Relaxed crystal structures

HgAu2SnTe2Se2 (C2), relaxed in HSE06+D3:
{"group": "C2", "cell": {"a": 13.591, "b": 6.421, "c": 5.422, "beta": 111.16}, "sites": [["Au", "4c", 0.2614, 0, 0.2646], ["Hg", "2a", 0, 0.7404, 0], ["Sn", "2b", 0, 0.2259, 0.5], ["Te", "4c", 0.1363, 0.9143, 0.7933], ["Se", "4c", 0.1158, 0.4097, 0.2931]]}

Ag2HgGeTe2Se2 (C2), relaxed in HSE06+D3:
{"group": "C2", "cell": {"a": 13.473, "b": 6.026, "c": 5.994, "beta": 115.01}, "sites": [["Ag", "4c", 0.2478, 0, 0.2904], ["Hg", "2a", 0, 0.5762, 0], ["Ge", "2b", 0, 0.0689, 0.5], ["Te", "4c", 0.1336, 0.8115, 0.8393], ["Se", "4c", 0.111, 0.2716, 0.3571]]}

Ag2PbHgTe2Se2 (C2), relaxed in HSE06+D3:
{"group": "C2", "cell": {"a": 13.849, "b": 6.201, "c": 6.191, "beta": 115.74}, "sites": [["Ag", "4c", 0.2492, 0, 0.285], ["Hg", "2a", 0, 0.5401, 0], ["Pb", "2b", 0, 0.048, 0.5], ["Te", "4c", 0.1379, 0.7738, 0.8728], ["Se", "4c", 0.1228, 0.2734, 0.3566]]}

Cu2HgSnTe2Se2 (C2), relaxed in HSE06+D3:
{"group": "C2", "cell": {"a": 13.101, "b": 5.979, "c": 5.97, "beta": 116.45}, "sites": [["Cu", "4c", 0.25, 0, 0.2782], ["Hg", "2a", 0, 0.4975, 0], ["Sn", "2b", 0, 0.0248, 0.5], ["Te", "4c", 0.144, 0.7615, 0.8858], ["Se", "4c", 0.1364, 0.2506, 0.3892]]}

HgAu2SnTe2Se2 (C2), relaxed in HSEsol:
{"group": "C2", "cell": {"a": 13.604, "b": 6.183, "c": 6.184, "beta": 115.97}, "sites": [["Au", "4c", 0.2513, 0, 0.274], ["Hg", "2a", 0, 0.5489, 0], ["Sn", "2b", 0, 0.0681, 0.5], ["Te", "4c", 0.1356, 0.7933, 0.8636], ["Se", "4c", 0.1257, 0.2796, 0.364]]}

HgAu2GeTe2Se2 (C2), relaxed in HSE06+D3:
{"group": "C2", "cell": {"a": 13.236, "b": 6.29, "c": 5.394, "beta": 110.91}, "sites": [["Au", "4c", 0.2587, 0, 0.2594], ["Hg", "2a", 0, 0.727, 0], ["Ge", "2b", 0, 0.2156, 0.5], ["Te", "4c", 0.133, 0.9219, 0.7812], ["Se", "4c", 0.1116, 0.3914, 0.3082]]}
